Relaxed structures: F-43m ZnSe(100) on R-3m LaCuO2(01-12)

6 cells of ZnSe(100) on 4 of LaCuO2(01-12), with [011] along [2-1-10]; the film is strained by +1.1% and −4.0% in the plane and +1.7% along its normal. The learned potential PET-MAD placed the film on the substrate, for up to three pairs of terminations. DFT then relaxed up to 6 Å on each side of the interface, with the rest of the substrate held and the rest of the film rigid, and the same atoms of each slab alone.

The interface (24 Cu, 24 La, 48 O, 42 Se and 42 Zn atoms), relaxed in r2SCAN+rVV10:
180
Lattice="-7.6638 0 0 -3.8319 -12.1079 0 0 0 50.4" pbc="T T F"
O -7.66 -7.459 7.1
O -3.828 -7.459 7.1
O -7.66 -1.405 7.1
O -3.828 -1.405 7.1
La -9.576 -6.258 7.584
La -5.744 -6.258 7.584
La -5.744 -0.204 7.584
La -1.912 -0.204 7.584
Cu -7.657 -9.144 7.675
Cu -3.825 -9.144 7.675
Cu -7.657 -3.09 7.675
Cu -3.825 -3.09 7.675
O -7.659 -10.866 8.179
O -3.827 -10.866 8.179
O -7.659 -4.812 8.179
O -3.827 -4.812 8.179
O -9.575 -6.251 9.933
O -5.743 -6.251 9.933
O -5.743 -0.198 9.933
O -1.911 -0.198 9.933
La -7.663 -10.926 10.577
La -3.832 -10.926 10.577
Cu -9.576 -7.923 10.603
Cu -5.744 -7.923 10.603
La -7.663 -4.872 10.577
La -3.832 -4.872 10.577
Cu -5.744 -1.869 10.603
Cu -1.912 -1.869 10.603
O -9.579 -9.6 11.248
O -5.747 -9.6 11.248
O -5.747 -3.546 11.248
O -1.915 -3.546 11.248
O -7.664 -11.044 13.011
O -3.832 -11.044 13.011
O -7.664 -4.99 13.011
O -3.832 -4.99 13.011
La -9.58 -9.692 13.669
La -5.748 -9.692 13.669
Cu -7.664 -6.665 13.669
Cu -3.832 -6.665 13.669
La -5.748 -3.638 13.669
La -1.916 -3.638 13.669
Cu -7.664 -0.611 13.669
Cu -3.832 -0.611 13.669
O -7.664 -8.34 14.326
O -3.832 -8.34 14.326
O -7.664 -2.286 14.326
O -3.832 -2.286 14.326
O -9.58 -9.832 16.1
O -5.748 -9.832 16.1
O -5.748 -3.777 16.1
O -1.916 -3.777 16.1
Cu -9.58 -11.506 16.758
Cu -5.748 -11.506 16.758
La -7.664 -8.479 16.758
La -3.832 -8.479 16.758
Cu -5.748 -5.452 16.758
Cu -1.916 -5.452 16.758
La -7.664 -2.425 16.758
La -3.832 -2.425 16.758
O -9.58 -7.127 17.415
O -5.748 -7.127 17.415
O -5.748 -1.073 17.415
O -1.916 -1.073 17.415
O -7.599 -8.564 19.199
O -3.897 -8.563 19.199
O -7.671 -2.534 19.202
O -3.825 -2.534 19.202
La -5.749 -7.048 19.793
La -5.749 -1.187 19.84
La -1.917 -1.164 19.814
Cu -7.581 -10.219 19.877
Cu -3.916 -10.218 19.875
La -9.581 -7.329 19.916
Cu -7.737 -4.186 19.912
Cu -3.76 -4.186 19.912
O -7.661 -11.904 20.496
O -3.836 -11.903 20.495
O -7.762 -5.869 20.558
O -3.736 -5.869 20.558
O -5.75 -7.421 22.14
O -9.58 -7.474 22.336
O -5.75 -1.232 22.282
O -1.915 -1.248 22.256
Cu -5.752 -9.143 22.533
Cu -5.749 -3.014 22.554
Cu -1.918 -2.98 22.703
O -5.749 -4.768 22.798
La -7.653 -12.005 22.867
La -3.847 -11.999 22.866
La -7.628 -6.054 22.937
La -3.873 -6.055 22.938
Cu -9.58 -9.121 23.086
O -1.919 -4.693 23.243
O -5.751 -10.646 23.532
O -9.58 -10.843 23.718
Zn -5.751 -9.308 25.017
Zn -1.919 -4.292 25.18
Zn -9.582 -11.676 25.49
Se -7.827 -8.471 25.777
Se -3.673 -8.472 25.776
Se -7.401 -4.444 25.925
Se -4.1 -4.444 25.925
Se -3.625 -0.397 25.999
Se -0.211 -0.396 25.997
Zn -7.633 -10.398 27.345
Zn -3.865 -10.399 27.345
Zn -7.633 -6.493 27.277
Zn -3.866 -6.494 27.276
Zn -7.628 -2.449 27.348
Zn -3.872 -2.45 27.348
Se -9.581 -10.465 28.801
Se -5.749 -10.456 28.845
Se -9.582 -6.465 28.751
Se -5.749 -6.477 28.805
Se -1.918 -2.448 28.798
Se -5.75 -2.406 28.854
Zn -9.58 -8.433 30.183
Zn -5.748 -8.444 30.212
Zn -5.748 -4.457 30.187
Zn -1.916 -4.468 30.174
Zn -5.748 -0.377 30.195
Zn -1.916 -0.429 30.177
Se -7.664 -8.471 31.672
Se -3.833 -8.471 31.672
Se -7.664 -4.435 31.672
Se -3.833 -4.435 31.672
Se -7.664 -0.399 31.672
Se -3.833 -0.399 31.672
Zn -7.665 -10.489 33.059
Zn -3.833 -10.489 33.059
Zn -7.665 -6.453 33.059
Zn -3.833 -6.453 33.059
Zn -7.665 -2.417 33.059
Zn -3.833 -2.417 33.059
Se -9.58 -10.489 34.543
Se -5.748 -10.489 34.543
Se -9.58 -6.453 34.543
Se -5.748 -6.453 34.543
Se -5.748 -2.417 34.543
Se -1.917 -2.417 34.543
Zn -9.581 -8.471 35.929
Zn -5.749 -8.471 35.929
Zn -5.749 -4.435 35.929
Zn -1.917 -4.435 35.929
Zn -5.749 -0.399 35.929
Zn -1.917 -0.399 35.929
Se -7.664 -8.471 37.413
Se -3.833 -8.471 37.413
Se -7.664 -4.435 37.413
Se -3.833 -4.435 37.413
Se -7.664 -0.399 37.413
Se -3.833 -0.399 37.413
Zn -7.665 -10.489 38.8
Zn -3.833 -10.489 38.8
Zn -7.665 -6.453 38.8
Zn -3.833 -6.453 38.8
Zn -7.665 -2.417 38.8
Zn -3.833 -2.417 38.8
Se -9.59 -10.49 40.285
Se -5.741 -10.491 40.283
Se -9.573 -6.455 40.283
Se -5.758 -6.454 40.285
Se -5.741 -2.419 40.283
Se -1.926 -2.418 40.285
Zn -9.582 -8.472 41.688
Zn -5.75 -8.473 41.685
Zn -5.751 -4.436 41.688
Zn -1.918 -4.437 41.685
Zn -5.75 -0.401 41.685
Zn -1.919 -0.4 41.688
Se -7.665 -8.695 43.214
Se -3.835 -8.243 43.215
Se -3.833 -4.659 43.214
Se -7.667 -4.207 43.215
Se -7.665 -0.623 43.214
Se -3.835 -0.172 43.215
Zn -3.842 -10.487 43.325
Zn -7.674 -6.451 43.325
Zn -3.842 -2.415 43.325

The strained slab of F-43m ZnSe(100) alone (42 Se and 42 Zn atoms), relaxed in r2SCAN+rVV10:
84
Lattice="-7.6638 0 0 -3.8319 -12.1079 0 0 0 30.72" pbc="T T F"
Zn -5.752 -8.472 6.525
Zn -1.92 -4.436 6.525
Zn -5.752 -0.4 6.525
Se -7.975 -8.473 6.704
Se -3.529 -8.474 6.704
Se -7.361 -4.438 6.704
Se -4.143 -4.437 6.705
Se -3.529 -0.402 6.704
Se -0.311 -0.401 6.705
Zn -7.666 -10.491 8.148
Zn -3.835 -10.491 8.148
Zn -7.667 -6.455 8.148
Zn -3.834 -6.455 8.148
Zn -7.666 -2.419 8.148
Zn -3.835 -2.419 8.148
Se -9.582 -10.51 9.648
Se -5.75 -10.474 9.648
Se -5.75 -6.474 9.648
Se -9.582 -6.438 9.648
Se -5.75 -2.402 9.648
Se -1.918 -2.438 9.648
Zn -9.579 -8.475 11.019
Zn -5.747 -8.474 11.04
Zn -5.747 -4.439 11.019
Zn -1.915 -4.438 11.04
Zn -5.747 -0.402 11.04
Zn -1.915 -0.403 11.019
Se -7.663 -8.476 12.513
Se -3.831 -8.476 12.513
Se -7.663 -4.44 12.513
Se -3.831 -4.44 12.513
Se -7.663 -0.404 12.513
Se -3.831 -0.404 12.513
Zn -7.663 -10.494 13.899
Zn -3.832 -10.494 13.899
Zn -7.663 -6.458 13.899
Zn -3.832 -6.458 13.899
Zn -7.663 -2.422 13.899
Zn -3.832 -2.422 13.899
Se -9.579 -10.494 15.383
Se -5.747 -10.494 15.383
Se -9.579 -6.458 15.383
Se -5.747 -6.458 15.383
Se -5.747 -2.422 15.383
Se -1.915 -2.422 15.383
Zn -9.579 -8.476 16.77
Zn -5.747 -8.476 16.77
Zn -5.747 -4.44 16.77
Zn -1.916 -4.44 16.77
Zn -5.747 -0.404 16.77
Zn -1.916 -0.404 16.77
Se -7.663 -8.476 18.254
Se -3.831 -8.476 18.254
Se -7.663 -4.44 18.254
Se -3.831 -4.44 18.254
Se -7.663 -0.404 18.254
Se -3.831 -0.404 18.254
Zn -7.663 -10.494 19.641
Zn -3.832 -10.494 19.641
Zn -7.663 -6.458 19.641
Zn -3.832 -6.458 19.641
Zn -7.663 -2.422 19.641
Zn -3.832 -2.422 19.641
Se -9.588 -10.495 21.125
Se -5.739 -10.496 21.124
Se -9.571 -6.46 21.124
Se -5.757 -6.459 21.125
Se -5.739 -2.424 21.124
Se -1.925 -2.423 21.125
Zn -9.581 -8.477 22.528
Zn -5.748 -8.478 22.526
Zn -5.749 -4.441 22.528
Zn -1.916 -4.442 22.526
Zn -5.748 -0.406 22.526
Zn -1.917 -0.405 22.528
Se -7.663 -8.7 24.055
Se -3.833 -8.248 24.056
Se -3.831 -4.664 24.055
Se -7.665 -4.212 24.056
Se -7.663 -0.628 24.055
Se -3.833 -0.176 24.056
Zn -3.84 -10.492 24.166
Zn -7.672 -6.456 24.166
Zn -3.84 -2.42 24.166

The interface (24 Cu, 24 La, 48 O, 42 Se and 42 Zn atoms), relaxed in r2SCAN+rVV10:
180
Lattice="-7.6638 0 0 -3.8319 -12.1079 0 0 0 53.76" pbc="T T F"
O -7.66 -7.459 7.374
O -3.828 -7.459 7.374
O -7.66 -1.405 7.374
O -3.828 -1.405 7.374
Cu -7.657 -9.144 7.949
Cu -3.825 -9.144 7.949
La -9.576 -6.258 7.858
La -5.744 -6.258 7.858
Cu -7.657 -3.09 7.949
Cu -3.825 -3.09 7.949
La -5.744 -0.204 7.858
La -1.912 -0.204 7.858
O -7.659 -10.866 8.453
O -3.827 -10.866 8.453
O -7.659 -4.812 8.453
O -3.827 -4.812 8.453
O -9.575 -6.251 10.207
O -5.743 -6.251 10.207
O -5.743 -0.198 10.207
O -1.911 -0.198 10.207
La -7.663 -10.926 10.851
La -3.832 -10.926 10.851
Cu -9.576 -7.923 10.877
Cu -5.744 -7.923 10.877
La -7.663 -4.872 10.851
La -3.832 -4.872 10.851
Cu -5.744 -1.869 10.877
Cu -1.912 -1.869 10.877
O -9.579 -9.6 11.522
O -5.747 -9.6 11.522
O -5.747 -3.546 11.522
O -1.915 -3.546 11.522
O -7.664 -11.044 13.285
O -3.832 -11.044 13.285
O -7.664 -4.99 13.285
O -3.832 -4.99 13.285
La -9.58 -9.692 13.943
La -5.748 -9.692 13.943
Cu -7.664 -6.665 13.943
Cu -3.832 -6.665 13.943
La -5.748 -3.638 13.943
La -1.916 -3.638 13.943
Cu -7.664 -0.611 13.943
Cu -3.832 -0.611 13.943
O -7.664 -8.34 14.601
O -3.832 -8.34 14.601
O -7.664 -2.286 14.601
O -3.832 -2.286 14.601
O -9.58 -9.832 16.374
O -5.748 -9.832 16.374
O -5.748 -3.777 16.374
O -1.916 -3.777 16.374
Cu -9.58 -11.506 17.032
Cu -5.748 -11.506 17.032
La -7.664 -8.479 17.032
La -3.832 -8.479 17.032
Cu -5.748 -5.452 17.032
Cu -1.916 -5.452 17.032
La -7.664 -2.425 17.032
La -3.832 -2.425 17.032
O -9.58 -7.127 17.689
O -5.748 -7.127 17.689
O -5.748 -1.073 17.689
O -1.916 -1.073 17.689
O -7.642 -8.61 19.468
O -3.853 -8.61 19.468
O -7.694 -2.555 19.464
O -3.801 -2.555 19.464
Cu -7.669 -10.273 20.142
Cu -3.826 -10.273 20.142
La -9.579 -7.306 20.144
La -5.747 -7.208 20.101
Cu -7.702 -4.214 20.135
Cu -3.792 -4.214 20.135
La -5.747 -1.247 20.123
La -1.915 -1.161 20.132
O -7.706 -11.953 20.793
O -3.788 -11.953 20.793
O -7.692 -5.883 20.794
O -3.802 -5.883 20.795
O -9.579 -7.432 22.546
O -5.747 -7.31 22.522
O -5.747 -1.384 22.521
O -1.914 -1.355 22.559
Cu -5.748 -9.063 22.797
O -5.747 -10.791 23.093
Cu -9.578 -9.135 23.12
Cu -5.746 -3.079 23.142
Cu -1.915 -3.052 23.082
La -7.681 -12.043 23.151
La -3.812 -12.041 23.151
La -7.671 -5.957 23.159
La -3.822 -5.959 23.16
O -1.915 -4.725 23.649
O -9.578 -10.816 23.731
O -5.746 -4.769 23.756
Se -5.736 -2.354 25.76
Se -5.739 -10.803 25.888
Se -9.572 -6.814 25.872
Zn -1.903 -5.19 27.519
Zn -5.734 -3.914 27.464
Zn -9.564 -8.299 27.618
Zn -5.73 -1.007 27.629
Zn -5.732 -9.326 27.652
Zn -1.899 -0.083 27.723
Se -7.628 -4.612 28.872
Se -3.841 -4.612 28.873
Se -7.633 -8.68 29.002
Se -3.832 -8.681 29.002
Se -7.635 -0.59 29.063
Se -3.827 -0.591 29.064
Zn -7.612 -6.605 30.338
Zn -3.854 -6.605 30.338
Zn -7.671 -10.674 30.422
Zn -3.793 -10.675 30.422
Zn -7.675 -2.656 30.372
Zn -3.79 -2.656 30.373
Se -9.565 -6.634 31.812
Se -5.733 -2.625 31.845
Se -9.564 -10.676 31.899
Se -5.732 -10.676 31.878
Se -5.733 -6.637 31.857
Se -1.901 -2.622 31.872
Zn -9.565 -8.663 33.245
Zn -5.733 -8.663 33.245
Zn -5.733 -4.627 33.245
Zn -1.901 -4.627 33.245
Zn -5.733 -0.591 33.245
Zn -1.901 -0.591 33.245
Se -7.648 -8.663 34.729
Se -3.816 -8.663 34.729
Se -7.648 -4.627 34.729
Se -3.816 -4.627 34.729
Se -7.648 -0.591 34.729
Se -3.816 -0.591 34.729
Zn -7.649 -10.681 36.115
Zn -3.817 -10.681 36.115
Zn -7.649 -6.645 36.115
Zn -3.817 -6.645 36.115
Zn -7.649 -2.609 36.115
Zn -3.817 -2.609 36.115
Se -9.564 -10.681 37.599
Se -5.732 -10.681 37.599
Se -9.564 -6.645 37.599
Se -5.732 -6.645 37.599
Se -5.732 -2.609 37.599
Se -1.9 -2.609 37.599
Zn -9.565 -8.663 38.986
Zn -5.733 -8.663 38.986
Zn -5.733 -4.627 38.986
Zn -1.901 -4.627 38.986
Zn -5.733 -0.591 38.986
Zn -1.901 -0.591 38.986
Se -7.648 -8.663 40.47
Se -3.816 -8.663 40.47
Se -7.648 -4.627 40.47
Se -3.816 -4.627 40.47
Se -7.648 -0.591 40.47
Se -3.816 -0.591 40.47
Zn -3.817 -10.664 41.847
Zn -7.649 -6.628 41.847
Zn -3.817 -2.592 41.847
Zn -7.647 -10.698 41.851
Zn -3.815 -6.662 41.851
Zn -7.647 -2.626 41.851
Se -9.567 -10.676 43.346
Se -5.73 -10.68 43.349
Se -9.562 -6.644 43.349
Se -5.735 -6.64 43.346
Se -5.73 -2.608 43.349
Se -1.903 -2.604 43.346
Zn -9.122 -8.658 44.662
Zn -6.178 -8.655 44.655
Zn -5.29 -4.622 44.662
Zn -2.346 -4.619 44.655
Zn -6.178 -0.583 44.655
Zn -1.458 -0.586 44.662
Se -7.647 -8.678 46.41
Se -3.815 -4.642 46.41
Se -7.647 -0.606 46.41

The strained slab of F-43m ZnSe(100) alone (42 Se and 42 Zn atoms), relaxed in r2SCAN+rVV10:
84
Lattice="-7.6638 0 0 -3.8319 -12.1079 0 0 0 33.6" pbc="T T F"
Se -5.739 -10.681 6.507
Se -9.572 -6.646 6.507
Se -5.74 -2.61 6.507
Zn -5.732 -9.196 8.247
Zn -9.565 -8.129 8.248
Zn -1.9 -5.161 8.247
Zn -5.733 -4.093 8.247
Zn -5.733 -1.125 8.246
Zn -1.902 -0.057 8.248
Se -7.649 -8.662 9.641
Se -3.818 -8.662 9.642
Se -7.649 -4.627 9.642
Se -3.816 -4.626 9.641
Se -7.649 -0.59 9.641
Se -3.818 -0.591 9.642
Zn -7.679 -10.68 11.041
Zn -3.783 -10.68 11.042
Zn -7.615 -6.644 11.042
Zn -3.846 -6.643 11.042
Zn -7.679 -2.608 11.041
Zn -3.784 -2.608 11.042
Se -9.562 -10.681 12.541
Se -5.731 -10.681 12.507
Se -9.562 -6.645 12.508
Se -5.73 -6.645 12.541
Se -5.731 -2.609 12.507
Se -1.899 -2.609 12.541
Zn -9.559 -8.663 13.906
Zn -5.728 -8.663 13.906
Zn -5.728 -4.627 13.906
Zn -1.896 -4.627 13.906
Zn -5.728 -0.592 13.906
Zn -1.896 -0.592 13.906
Se -7.643 -8.663 15.39
Se -3.811 -8.663 15.39
Se -7.643 -4.627 15.39
Se -3.811 -4.627 15.39
Se -7.643 -0.591 15.39
Se -3.811 -0.591 15.39
Zn -7.643 -10.681 16.777
Zn -3.812 -10.681 16.777
Zn -7.643 -6.645 16.777
Zn -3.812 -6.645 16.777
Zn -7.644 -2.609 16.777
Zn -3.812 -2.609 16.777
Se -9.559 -10.681 18.261
Se -5.727 -10.681 18.261
Se -9.559 -6.645 18.261
Se -5.727 -6.645 18.261
Se -5.727 -2.609 18.261
Se -1.895 -2.609 18.261
Zn -9.559 -8.663 19.648
Zn -5.728 -8.663 19.648
Zn -5.728 -4.627 19.648
Zn -1.896 -4.627 19.648
Zn -5.728 -0.592 19.648
Zn -1.896 -0.592 19.648
Se -7.643 -8.663 21.132
Se -3.811 -8.663 21.132
Se -7.643 -4.627 21.132
Se -3.811 -4.627 21.132
Se -7.643 -0.591 21.132
Se -3.811 -0.591 21.132
Zn -7.642 -10.698 22.512
Zn -3.812 -10.664 22.509
Zn -3.81 -6.662 22.512
Zn -7.643 -6.628 22.509
Zn -7.642 -2.626 22.512
Zn -3.812 -2.592 22.509
Se -9.561 -10.676 24.008
Se -5.724 -10.68 24.01
Se -9.556 -6.644 24.01
Se -5.729 -6.64 24.008
Se -5.724 -2.608 24.01
Se -1.897 -2.604 24.008
Zn -9.116 -8.658 25.323
Zn -6.173 -8.655 25.317
Zn -5.285 -4.622 25.323
Zn -2.341 -4.619 25.317
Zn -6.173 -0.583 25.317
Zn -1.453 -0.586 25.323
Se -7.641 -8.678 27.072
Se -3.809 -4.642 27.072
Se -7.641 -0.606 27.072
